Relaxed structures: BaMgPF

One point defect at a time was put into BaMgPF: Mg vacancy; P vacancy. The perfect cell has 64 atoms. Its lattice was held, and the atoms relaxed.

A neutral Mg vacancy in BaMgPF (P4/nmm), 64-atom cell, spin-polarized, relaxed in r2SCAN:
{"group": "I-42m", "cell": {"a": 12.216, "c": 19.038}, "sites": [["Ba", "8i", 0.1236, 0.1236, 0.8318], ["Ba", "8i", 0.1257, 0.1257, 0.3288], ["Ba", "16j", 0.1241, 0.3744, 0.6705], ["F", "4d", 0, 0.5, 0.25], ["F", "4e", 0, 0, 0.2498], ["F", "8i", 0.2487, 0.2487, 0.7504], ["F", "16j", 0.0005, 0.2496, 0.2492], ["Mg", "2b", 0, 0, 0.5], ["Mg", "4c", 0, 0.5, 0], ["Mg", "8f", 0, 0.2442, 0], ["Mg", "8g", 0, 0.2507, 0.5], ["Mg", "8i", 0.2495, 0.2495, 0.4994], ["P", "8i", 0.1245, 0.1245, 0.5762], ["P", "8i", 0.1286, 0.1286, 0.0777], ["P", "16j", 0.1247, 0.3746, 0.9239]]}

A neutral Mg vacancy in BaMgPF (P4/nmm), 64-atom cell, spin-polarized, relaxed in PBEsol:
{"group": "I-42m", "cell": {"a": 12.122, "c": 18.757}, "sites": [["Ba", "8i", 0.1236, 0.1236, 0.8316], ["Ba", "8i", 0.1258, 0.1258, 0.3289], ["Ba", "16j", 0.1244, 0.3745, 0.6704], ["F", "4d", 0, 0.5, 0.25], ["F", "4e", 0, 0, 0.2499], ["F", "8i", 0.2486, 0.2486, 0.7505], ["F", "16j", 0.0004, 0.2497, 0.2494], ["Mg", "2b", 0, 0, 0.5], ["Mg", "4c", 0, 0.5, 0], ["Mg", "8f", 0, 0.2425, 0], ["Mg", "8g", 0, 0.2507, 0.5], ["Mg", "8i", 0.2495, 0.2495, 0.4999], ["P", "8i", 0.1243, 0.1243, 0.5785], ["P", "8i", 0.1289, 0.1289, 0.0802], ["P", "16j", 0.1247, 0.3743, 0.922]]}

A neutral P vacancy in BaMgPF (P4/nmm), 64-atom cell, spin-polarized, relaxed in r2SCAN:
{"group": "I4mm", "cell": {"a": 12.216, "c": 19.038}, "sites": [["Ba", "2a", 0, 0, 0.045], ["Ba", "2a", 0, 0, 0.5449], ["Ba", "4b", 0, 0.5, 0.044], ["Ba", "8c", 0.2496, 0.2496, 0.0453], ["Ba", "8d", 0, 0.2491, 0.7047], ["Ba", "8d", 0, 0.2554, 0.2041], ["F", "8c", 0.1236, 0.1236, 0.1278], ["F", "8c", 0.1253, 0.1253, 0.6248], ["F", "16e", 0.1241, 0.3749, 0.6245], ["Mg", "8c", 0.124, 0.124, 0.3757], ["Mg", "8c", 0.1251, 0.1251, 0.8745], ["Mg", "16e", 0.1251, 0.3745, 0.375], ["P", "2a", 0, 0, 0.7984], ["P", "4b", 0, 0.5, 0.299], ["P", "8c", 0.2486, 0.2486, 0.2984], ["P", "8d", 0, 0.2498, 0.951], ["P", "8d", 0, 0.2502, 0.452]]}

A neutral P vacancy in BaMgPF (P4/nmm), 64-atom cell, spin-polarized, relaxed in PBEsol:
{"group": "I4mm", "cell": {"a": 12.122, "c": 18.757}, "sites": [["Ba", "2a", 0, 0, 0.0448], ["Ba", "2a", 0, 0, 0.545], ["Ba", "4b", 0, 0.5, 0.0434], ["Ba", "8c", 0.2492, 0.2492, 0.0451], ["Ba", "8d", 0, 0.2492, 0.7045], ["Ba", "8d", 0, 0.2561, 0.2038], ["F", "8c", 0.1235, 0.1235, 0.1281], ["F", "8c", 0.1256, 0.1256, 0.6248], ["F", "16e", 0.1241, 0.3751, 0.6243], ["Mg", "8c", 0.1241, 0.1241, 0.377], ["Mg", "8c", 0.1251, 0.1251, 0.8744], ["Mg", "16e", 0.125, 0.3747, 0.3748], ["P", "2a", 0, 0, 0.7959], ["P", "4b", 0, 0.5, 0.2964], ["P", "8c", 0.2475, 0.2475, 0.2963], ["P", "8d", 0, 0.2498, 0.9531], ["P", "8d", 0, 0.2505, 0.4542]]}
